Relaxed structures from a DFT study of an O vacancy near the interface of amorphous HfO2 on amorphous InGaZn4O7

They can include metastable forms and reference structures, such as a clean host or a free molecule. Learned potentials proposed many of the starting structures, and made any amorphous part.

A reaction's end (Ga11HHf40In11O156Zn44, charge +1), relaxed in HSE06:
263
Lattice="11 0 0 0 11 0 0 0 26.5684" pbc="T T T"
O 4.394 8.631 -0.002
O 3.039 6.461 0.535
O 0.076 7.158 0.56
In 1.558 2.539 0.936
O 6.746 8.963 0.943
O 9.719 9.497 0.94
Zn 7.39 7.115 1.059
O 1.952 9.987 1.072
Zn 0.06 10.875 1.11
O 6.17 5.592 1.179
O 1.316 4.505 1.431
Zn 2.965 8.338 1.422
Zn 5.916 1.862 1.468
O 5.285 0.001 1.551
In 7.965 10.491 1.646
Zn 4.439 5.958 1.973
Zn 3.411 0.071 2.131
O 10.881 1.612 2.061
O 7.814 1.454 2.241
Zn 10.167 7.896 2.24
O 2.666 1.819 2.509
O 5.315 3.356 2.488
O 8.876 4.131 2.642
Zn 6.902 4.417 2.648
Zn 5.598 9.063 2.644
O 8.431 7.188 2.701
Ga 9.284 2.378 2.795
O 4.225 7.777 2.816
Zn 1.439 5.181 3.215
O 3.429 5.418 3.574
O 0.096 6.521 3.631
O 7.07 9.95 3.611
Zn 0.976 1.848 3.774
In 3.743 3.237 3.78
O 10.27 9.176 3.924
O 3.988 10.509 3.958
In 9.011 5.714 4.112
Zn 5.767 0.237 4.398
O 1.704 3.547 4.397
O 9.931 1.877 4.514
O 2.178 8.35 4.51
O 7.055 4.886 4.568
Ga 3.563 6.994 4.645
Zn 8.257 8.805 4.647
Ga 0.403 7.94 4.781
Zn 10.167 10.949 4.751
O 5.039 2.066 4.996
O 1.273 0.294 5.099
Ga 2.734 10.009 5.16
Zn 6.399 3.364 5.49
O 5.064 7.403 5.617
O 8.28 7.181 5.657
O 10.044 4.959 5.833
Zn 1.042 4.678 5.911
Zn 9.565 3.066 6.12
Zn 6.504 6.137 6.064
O 8.877 10.346 6.089
O 2.414 6.093 6.202
O 5.993 10.846 6.377
O 0.096 7.908 6.582
Ga 1.178 1.334 6.673
O 7.769 2.396 6.729
Zn 5.348 8.969 6.717
Zn 4.671 1.338 6.764
Ga 7.681 0.488 6.926
O 0.467 2.99 6.926
O 5.349 4.491 6.868
O 3.272 9.455 6.869
In 9.459 6.531 7.315
O 2.851 1.088 7.391
Zn 10.21 9.545 7.371
Zn 3.69 5.258 7.482
Zn 1.988 7.653 7.55
O 0.059 0.308 7.722
O 7.637 5.492 7.945
O 6.333 8.313 8.32
In 6.593 3.62 8.397
O 5.209 2.012 8.525
Ga 2.664 10.437 8.464
O 7.705 0.239 8.739
Zn 0.625 3.86 8.734
O 9.378 8.377 8.743
O 10.665 5.547 8.75
O 3.448 6.873 8.839
O 1.439 9.085 8.848
O 2.593 4.13 8.883
Zn 3.3 2.339 9.219
Zn 4.616 8.33 9.379
Ga 0.242 0.899 9.469
In 6.711 6.421 9.546
Zn 5.761 0.482 9.551
O 4.194 10.224 9.59
O 2.049 0.747 9.827
In 7.685 9.317 9.776
O 10.737 2.573 9.898
O 5.313 4.897 10.044
In 10.881 8.9 10.252
Zn 8.238 1.337 10.425
O 7.331 3.095 10.415
In 3.266 5.479 10.432
O 10.141 10.849 10.445
Ga 10.242 5.885 10.473
O 6.043 7.97 10.81
O 8.386 6.104 10.869
O 3.974 2.116 11.1
O 0.473 7.109 11.099
O 6.89 10.959 11.089
Zn 5.516 3.335 11.326
In 3.359 0.001 11.504
O 8.893 8.866 11.512
Zn 8.381 4.244 11.603
O 10.371 4.543 11.764
Zn 10.748 2.609 11.85
O 1.636 9.831 11.98
O 2.225 4.617 12.106
O 3.661 6.886 12.122
Zn 2.015 7.954 12.114
O 9.059 1.58 12.297
Zn 9.367 10.597 12.27
Ga 5.128 7.969 12.435
Zn 2.663 2.686 12.471
Zn 8.2 7.364 12.476
O 4.678 9.736 12.611
Zn 6.342 10.769 12.931
Zn 0.568 5.493 13.033
O 0.934 1.82 13.213
O 5.087 4.017 13.158
O 6.42 7.089 13.44
O 3.666 0.957 13.499
O 8.135 4.095 13.557
Zn 3.464 5.194 13.572
Zn 1.013 10.832 13.578
O 6.483 1.607 13.766
Ga 8.205 2.248 13.821
O 9.44 6.692 13.841
O 1.282 7.254 13.781
Zn 6.426 5.107 13.925
O 10.157 10.023 13.99
Zn 10.6 8.14 14.322
O 7.103 9.62 14.36
O 2.916 3.252 14.458
Hf 4.77 2.277 14.643
O 10.962 4.345 14.685
Zn 3.989 10.351 14.671
O 4.366 8.379 14.893
O 9.22 1.485 15.148
Hf 1.104 2.785 15.122
O 1.997 10.022 15.086
Hf 9.204 5.257 15.231
O 3.03 5.928 15.381
Hf 2.441 7.873 15.387
Hf 6.448 7.871 15.498
Hf 8.675 10.297 15.456
O 7.195 5.9 15.575
O 5.119 3.848 15.978
O 4.748 0.781 16.051
O 8.174 3.749 16.187
O 0.482 8.094 16.187
O 8.401 8.323 16.162
O 0.672 1.268 16.321
O 7.533 0.474 16.63
O 1.981 3.46 16.903
Hf 3.469 4.824 17.008
O 9.632 5.999 17.034
O 5.283 6.554 16.962
O 5.847 9.13 17.025
O 9.995 10.046 16.998
Hf 1.144 10.322 17.036
Hf 8.82 2.087 17.138
O 2.747 8.776 17.236
Hf 6.599 4.66 17.275
Hf 10.024 7.925 17.559
Hf 5.81 0.103 17.654
O 10.316 3.488 17.918
Hf 4.412 8.006 18.07
O 7.252 2.764 18.249
O 2.007 0.552 18.334
Hf 0.985 2.244 18.409
O 4.901 4.306 18.435
O 2.946 6.241 18.391
O 10.101 1.102 18.476
O 7.619 5.721 18.749
O 0.327 9.288 18.81
O 4.59 9.927 18.937
O 0.107 6.479 19.029
O 7.374 0.115 19.101
Hf 9.582 4.996 19.07
O 8.659 8.483 19.141
O 5.089 1.531 19.214
O 2.274 3.747 19.405
Hf 9.287 10.545 19.419
O 5.483 7.42 19.745
Hf 4.244 3.357 20.041
Hf 1.72 5.65 20.012
Hf 7.494 7.267 20.221
Hf 7.173 1.953 20.26
O 8.681 3.451 20.259
Hf 4.346 0.024 20.526
O 0.625 1.897 20.539
Hf 1.107 9.063 20.628
O 10.912 4.531 20.689
O 2.52 7.583 20.748
O 8.882 0.94 20.887
O 8.915 6.123 20.935
O 2.364 10.565 20.867
O 5.972 3.517 21.049
O 10.225 9.828 21.146
O 3.661 5.13 21.203
O 3.541 1.832 21.278
O 6.074 0.554 21.451
Hf 9.954 2.557 21.489
Hf 4.514 7.29 21.513
H 10.16 8.012 21.613
O 10.96 7.474 21.707
O 4.699 9.337 21.812
O 7.303 8.473 21.946
Hf 1.814 1.157 22.024
O 6.155 6.209 22.218
O 1.396 5.707 22.329
Hf 10.229 5.6 22.382
O 7.797 2.592 22.637
O 1.114 9.405 22.765
Hf 6.403 10.128 22.8
Hf 6.613 4.201 22.909
O 10.913 1.107 22.99
O 1.858 3.032 23.033
Hf 2.979 4.635 23.125
O 10.324 3.726 23.155
Hf 10.068 10.17 23.183
O 3.61 7.057 23.28
Hf 1.55 7.546 23.386
O 8.388 5.512 23.471
O 8.211 10.94 23.456
O 4.718 3.594 23.609
O 9.117 8.428 23.809
O 2.457 0.666 23.934
Hf 7.333 7.266 23.944
O 5.69 0.58 24.247
O 6.082 8.871 24.447
O 0.053 6.747 24.501
Hf 0.487 2.438 24.623
Hf 7.694 1.538 24.662
O 2.512 5.621 24.82
Hf 4.086 1.935 24.889
O 7.261 3.619 24.91
Zn 9.158 4.155 24.909
O 5.742 6.109 24.926
O 2.323 8.414 25.043
O 10.944 9.835 25.024
O 9.522 2.021 25.111
Hf 4.027 7.111 25.375
Hf 2.006 10.384 25.498
O 2.424 2.918 25.595
O 10.976 4.141 25.68
Hf 9.966 8.16 25.727
O 8.241 7.153 25.825
O 3.797 0.218 26.003
O 0.839 0.999 26.166
Zn 5.999 4.468 26.165
Hf 5.62 10.195 26.155
O 7.379 0.312 26.254
O 5.266 2.618 26.291
Hf 1.155 5.657 26.383
